Relaxed structures: amorphous Fe66B14Ga12Ti8

A learned potential made each cell by melting and quenching, and DFT then relaxed it at 0 K.

A cell of the glass, with its volume free (14 B, 66 Fe, 12 Ga and 8 Ti atoms), relaxed in r2SCAN:
100
Lattice="10.5207 0 0 0 10.5207 0 0 0 10.5207" pbc="T T T"
Fe 9.546 1.756 0.09
Fe 9.555 4.372 0.219
Fe 0.066 9.968 0.48
Fe 5.002 6.402 0.6
Ti 7.413 5.746 0.736
Fe 5.565 10.093 0.805
Fe 3.059 10.515 0.795
Fe 5.362 3.652 0.92
Fe 1.03 7.871 0.953
Fe 1.286 5.429 1.106
Fe 8.633 8.3 1.195
Fe 3.339 8.099 1.415
Ga 1.154 1.351 1.533
Fe 7.303 1.672 1.496
Fe 2.711 3.316 1.832
B 7.39 9.861 1.792
Ga 4.692 1.651 2.116
Fe 9.78 6.187 2.053
Fe 6.032 8.089 2.183
Fe 9.274 0.284 2.337
Fe 7.934 4.016 2.27
B 10.24 8.752 2.331
Ti 10.357 3.298 2.414
Fe 3.386 5.72 2.351
Fe 1.541 9.817 2.675
Ga 5.734 5.27 2.879
Fe 4.013 10.006 2.974
Fe 7.81 6.472 3.173
Fe 6.419 0.184 3.37
Ti 1.204 7.216 3.463
Fe 8.183 8.844 3.5
B 0.166 1.066 3.777
Fe 6.444 2.685 3.798
Fe 4.164 3.647 3.797
Fe 2.171 1.75 3.93
Ga 1.725 4.438 3.859
Ga 3.955 7.686 3.851
Fe 9.868 5.193 4.155
Fe 10.389 9.405 4.231
Ga 8.737 3.188 4.47
Fe 4.418 1.324 4.677
Fe 8.711 0.826 4.756
Ga 6.35 7.546 4.865
Fe 7.09 4.95 5.057
Ti 2.564 9.658 5.086
Fe 5.042 9.627 5.241
B 6.455 1.074 5.303
Fe 2.703 6.164 5.318
Ti 9.035 7.088 5.325
Fe 0.66 0.518 5.735
Fe 0.425 2.894 5.724
Fe 0.941 7.946 5.817
Fe 7.325 9.699 5.754
Fe 2.972 3.624 5.907
Fe 5.435 2.932 6.103
Fe 0.743 5.34 6.227
Ga 4.922 5.405 6.19
Ga 9.615 9.419 6.442
Fe 7.756 2.387 6.461
Fe 8.955 4.704 6.585
Fe 3.703 7.683 6.809
Ti 2.918 1.334 6.883
B 9.528 1.364 6.937
B 3.899 9.778 7.008
Fe 7.114 6.836 7.111
Fe 5.645 0.683 7.241
B 1.756 6.98 7.331
B 0.65 1.593 7.532
Fe 5.647 8.757 7.624
Fe 6.724 4.437 7.67
Fe 2.946 5.394 7.69
Fe 1.934 9.229 7.788
Fe 10.154 7.506 7.93
B 6.36 2.48 8.072
Fe 1.89 3.264 8.108
Fe 7.897 9.29 8.062
Fe 4.548 3.54 8.31
Fe 9.821 3.003 8.419
Fe 7.906 1.164 8.508
Fe 10.054 10.488 8.54
Fe 5.109 6.346 8.595
Ga 8.469 5.594 8.808
Ga 0.668 5.233 8.918
Fe 3.922 0.017 8.967
B 6.181 10.113 9.202
Fe 1.473 0.92 9.399
Fe 2.268 7.16 9.395
B 0.589 8.677 9.435
B 9.319 8.812 9.665
B 5.709 4.79 9.777
Ti 6.992 7.944 9.796
Fe 4.366 8.433 9.796
Fe 5.726 1.527 9.851
Fe 7.398 3.32 9.868
B 2.18 9.257 9.977
Ga 3.409 2.248 10.091
Ti 3.257 4.899 10.188
Fe 9.881 6.867 10.229
Fe 1.1 3.196 10.443
Fe 8.011 10.334 10.415

A cell of the glass, with its volume free (14 B, 66 Fe, 12 Ga and 8 Ti atoms), relaxed in r2SCAN:
100
Lattice="10.5343 0 0 0 10.5343 0 0 0 10.5343" pbc="T T T"
B 0.244 5.317 0.131
Fe 2.923 7.192 0.085
B 2.919 9.31 0.069
Fe 9.036 9.3 0.096
B 4.456 10.262 0.336
Fe 6.75 2.657 0.41
Fe 5.395 6.836 0.494
Fe 0.117 3.438 0.647
Fe 4.163 4.735 0.557
Fe 2.47 2.925 0.787
Fe 4.577 1.744 0.861
B 8.526 3.524 1.089
Ga 8.011 7.185 1.077
Fe 6.628 0.152 1.154
Fe 2.603 0.259 1.411
Ti 8.812 1.25 1.593
Fe 1.719 5.699 1.569
Fe 4.087 8.736 1.625
Fe 6.785 5.077 1.682
Fe 10.385 7.526 1.785
Ga 0.344 9.816 1.817
Fe 9.493 5.294 1.88
B 3.018 4.273 2.325
Fe 0.669 1.721 2.363
B 6.235 1.752 2.379
B 9.587 3.288 2.474
Fe 5.022 3.558 2.517
Ti 6.286 8.524 2.624
Fe 8.6 9.283 2.626
Ti 4.17 6.26 2.831
Fe 2.04 8.051 2.797
Fe 4.959 0.156 2.875
Fe 7.528 3.167 2.997
Fe 1.002 3.84 3.01
Ti 3.21 2.068 3.197
B 3.055 9.943 3.253
B 1.63 0.343 3.408
Fe 8.413 6.974 3.614
Ga 0.442 6.084 3.747
Fe 7.522 0.604 3.848
Fe 10.16 0.108 4.081
Fe 3.999 8.426 4.205
Fe 10.428 8.363 4.167
Fe 9.635 2.389 4.313
Fe 8.874 4.627 4.323
Ga 6.198 4.657 4.489
Fe 5.638 1.957 4.589
Ga 2.79 4.587 4.569
Ga 6.105 7.203 4.867
Fe 1.496 2.283 4.964
Fe 3.663 0.478 5.077
Fe 1.785 9.732 5.065
Ga 5.811 9.838 5.125
Fe 8.206 8.988 5.301
Ti 2.054 7.288 5.55
Fe 0.373 4.493 5.657
Fe 7.577 2.818 5.762
B 0.483 0.731 6.011
Fe 9.036 0.801 5.972
Fe 3.781 2.827 6.012
Fe 4.312 5.928 6.004
Ti 9.597 6.717 6.048
Fe 10.456 9.247 6.537
Fe 4.388 8.345 6.619
Fe 6.84 0.711 6.777
B 5.562 2.343 6.815
Fe 10.413 2.62 6.975
Fe 5.828 4.381 7.002
Fe 7.175 6.698 6.976
Fe 2.157 1.37 7.097
Fe 2.275 4.295 7.132
Fe 4.489 0.488 7.296
B 8.45 10.002 7.271
Ti 8.362 4.415 7.449
B 8.533 1.894 7.605
Ga 2.256 9.388 7.564
Fe 6.532 9.033 7.746
Fe 0.624 7.268 7.917
Ga 2.908 6.638 8.03
Fe 10.319 0.467 8.23
B 9.16 6.373 8.285
Fe 6.79 2.553 8.448
Fe 0.108 4.844 8.447
Fe 8.982 8.467 8.351
Fe 5.175 6.649 8.508
Ti 4.147 2.981 8.853
Ga 1.379 2.754 8.964
Fe 4.254 8.881 9.121
Fe 7.939 0.424 9.266
Fe 7.444 6.888 9.288
Fe 5.568 0.622 9.371
Fe 9.202 2.604 9.45
Fe 2.912 0.609 9.46
Ga 6.22 4.709 9.601
Fe 2.138 4.99 9.754
Fe 0.995 9.058 9.81
Fe 10.12 7.048 10.046
Fe 8.725 4.942 10.068
Fe 6.488 8.89 10.231
Ga 0.513 0.994 10.525

A cell of the glass, with its volume free (14 B, 66 Fe, 12 Ga and 8 Ti atoms), relaxed in r2SCAN:
100
Lattice="10.5529 0 0 0 10.5529 0 0 0 10.5529" pbc="T T T"
Fe 1.512 6.261 0.02
Fe 6.117 8.149 0.197
Fe 3.783 7.237 0.294
B 1.184 10.486 0.395
Ti 10.02 5.13 0.457
Fe 7.558 5.818 0.478
Fe 2.125 1.72 0.707
Fe 7.05 1.707 0.746
Fe 9.614 7.711 0.681
Fe 4.661 2.841 0.78
Ga 2.596 4.217 0.787
Fe 5.014 5.32 0.817
B 10.241 9.754 0.828
Fe 1.523 8.422 0.887
Fe 4.225 0.616 1.476
Fe 9.381 3.078 1.821
Fe 6.382 10.172 1.88
B 0.625 6.745 1.981
Fe 4.14 8.745 2.032
Ti 8.93 0.527 2.204
Ti 6.978 4.117 2.221
Ti 7.668 8.064 2.244
Fe 2.775 6.236 2.286
Fe 0.86 4.517 2.539
Fe 9.211 6.103 2.62
Fe 2.039 10.204 2.623
Fe 10.325 8.725 2.681
Fe 4.234 4.157 2.803
B 1.737 7.897 2.838
Fe 3.021 2.169 2.909
Ga 0.621 1.872 3.003
Fe 5.697 1.948 2.981
Fe 5.231 6.42 2.958
B 6.227 0.132 3.77
Fe 5.791 8.641 3.921
Fe 4.152 10.515 3.988
Ga 9.295 4.279 4.159
Fe 3.308 7.863 4.221
B 1.215 8.735 4.19
Fe 8.115 10.203 4.243
Fe 7.381 6.277 4.348
Ga 7.655 2.182 4.448
Ti 0.8 6.36 4.412
Fe 5.907 4.327 4.58
Ga 9.178 8.004 4.563
Fe 0.002 10.372 4.624
Fe 1.535 3.597 4.785
Ga 3.366 5.312 4.755
Fe 4.341 2.496 4.906
Fe 2.028 1.286 5.046
Fe 9.996 2.068 5.335
Fe 5.285 6.716 5.459
Fe 2.372 9.577 5.545
Fe 5.934 0.319 5.723
Fe 7.195 8.647 5.784
B 3.839 0.494 5.985
Ga 7.586 4.747 6.313
Fe 4.659 8.898 6.358
Fe 8.324 0.582 6.511
Ga 10.49 4.565 6.506
Fe 9.163 6.636 6.508
Ga 0.565 8.228 6.476
Fe 2.953 7.016 6.7
Ga 6.305 2.379 6.841
B 2.368 0.587 7.012
Fe 2.304 4.607 6.975
Fe 0.259 0.2 7.077
Fe 3.582 2.301 7.111
Ti 4.831 4.592 7.117
Fe 1.171 2.45 7.158
Fe 6.859 6.923 7.326
Fe 8.959 8.849 7.428
B 4.815 6.856 7.532
Ga 9.281 2.649 7.886
Fe 2.367 9.191 7.87
Fe 4.3 0.228 8.111
Ga 6.615 9.423 8.161
Fe 0.725 6.444 8.269
B 9.162 0.02 8.51
Fe 6.947 4.091 8.546
Fe 9.035 5.231 8.494
Fe 4.39 8.306 8.824
Fe 7.512 1.215 8.866
Fe 3.309 5.766 8.929
Fe 1.909 0.945 8.998
Fe 5.403 2.329 9.123
Fe 0.799 3.984 9.118
Fe 3.106 3.192 9.167
Fe 5.838 6.152 9.308
Fe 8.252 7.362 9.276
Ti 0.268 9.077 9.262
B 2.323 7.801 9.409
B 4.872 4.288 9.542
B 3.825 1.247 9.992
Fe 5.594 10.498 10.138
Ti 10.011 1.298 10.249
Fe 8.389 3.374 10.222
Fe 8.243 9.715 10.343
Fe 3.067 9.8 10.315
B 6.352 3.91 10.49

A cell of the glass, with its volume free (14 B, 66 Fe, 12 Ga and 8 Ti atoms), relaxed in r2SCAN:
100
Lattice="10.5319 0 0 0 10.5319 0 0 0 10.5319" pbc="T T T"
Fe 3.261 4.024 0.365
Fe 7.809 8.424 0.515
B 6.103 2.01 0.623
Fe 7.431 5.881 0.575
Fe 2.233 1.629 0.757
Fe 9.655 2.225 0.779
Ti 1.703 6.314 0.764
Fe 3.915 8.284 0.838
Fe 7.326 0.425 0.85
Ga 9.713 5.099 0.991
Fe 4.651 5.811 1.123
B 5.944 9.162 1.103
Fe 4.796 0.335 1.185
Ga 9.684 10.194 1.251
Fe 1.861 9.584 1.508
Fe 1.162 3.698 1.597
Fe 4.783 2.923 1.91
Fe 7.379 3.155 1.914
Fe 6.205 7.349 2.025
B 6.159 4.881 2.053
Ti 9.617 7.56 2.285
B 2.806 2.792 2.377
Fe 0.727 1.218 2.626
B 4.196 7.101 2.693
Fe 7.461 9.378 2.753
Fe 8.604 1.148 2.879
Fe 2.227 7.432 2.874
Fe 3.247 0.794 3
Ga 9.68 3.349 3.042
Fe 4.526 9.152 3.044
Ti 3.364 4.976 3.129
Fe 0.562 5.544 3.059
Ga 6.004 1.145 3.388
Ti 8.022 5.392 3.392
B 7.308 7.522 3.683
Fe 10.124 9.811 3.674
Fe 1.442 3.144 3.916
Fe 5.889 3.798 3.866
Fe 5.619 6.243 4.027
Fe 1.974 9.445 4.006
Fe 3.806 2.677 4.349
Fe 7.798 2.693 4.698
Fe 8.899 8.035 4.671
Fe 7.846 0.012 4.873
Ga 0.668 7.271 4.899
Fe 9.959 1.725 4.953
Fe 10.109 4.732 5.068
Ti 3.669 7.376 5.13
Fe 6.07 8.579 5.128
Fe 1.693 1.009 5.189
Fe 1.992 4.96 5.297
B 7.302 6.813 5.311
Ga 3.963 10.368 5.407
B 0.864 3.062 5.816
Fe 4.551 4.703 5.806
Fe 7.106 4.814 5.839
Fe 5.554 2.091 5.889
Fe 10.31 10.049 6.037
B 5.741 6.459 6.168
Fe 2.06 8.779 6.334
Fe 2.821 2.737 6.531
Fe 9.08 6.213 6.719
Ga 8.249 8.835 6.73
Ga 9.037 3.5 6.809
Fe 8.382 1.094 6.904
Ga 6.219 10.393 7.036
B 2.878 4.788 7.143
Fe 1.621 6.596 7.146
Fe 0.326 1.959 7.44
Fe 6.782 3.159 7.546
Fe 0.734 4.38 7.475
Ti 1.927 0.143 7.606
Fe 6.159 7.938 7.596
Fe 4.117 6.449 7.749
Fe 4.303 1.145 7.819
Fe 10.474 8.377 7.823
Fe 4.068 9.076 7.75
B 10.09 0.146 8.012
Fe 6.321 5.501 8.177
Fe 4.441 3.711 8.256
Fe 2.31 2.363 8.898
Ga 8.21 7.081 8.969
Fe 6.519 1.484 9.096
Fe 9.058 1.827 9.057
Fe 2.432 5.194 9.065
Fe 0.066 6.18 9.095
Fe 2.257 7.993 9.098
Ti 8.243 9.882 9.117
Ti 8.458 4.329 9.321
B 4.621 5.351 9.561
Fe 5.677 9.773 9.561
Fe 0.577 0.572 9.844
Fe 0.581 3.69 9.83
Fe 5.705 7.321 9.917
Ga 3.158 10.278 9.899
B 3.635 6.711 9.966
Fe 4.38 2.015 10.06
Ga 0.076 8.397 10.346
Fe 5.99 4.005 10.392
B 7.671 2.439 10.52
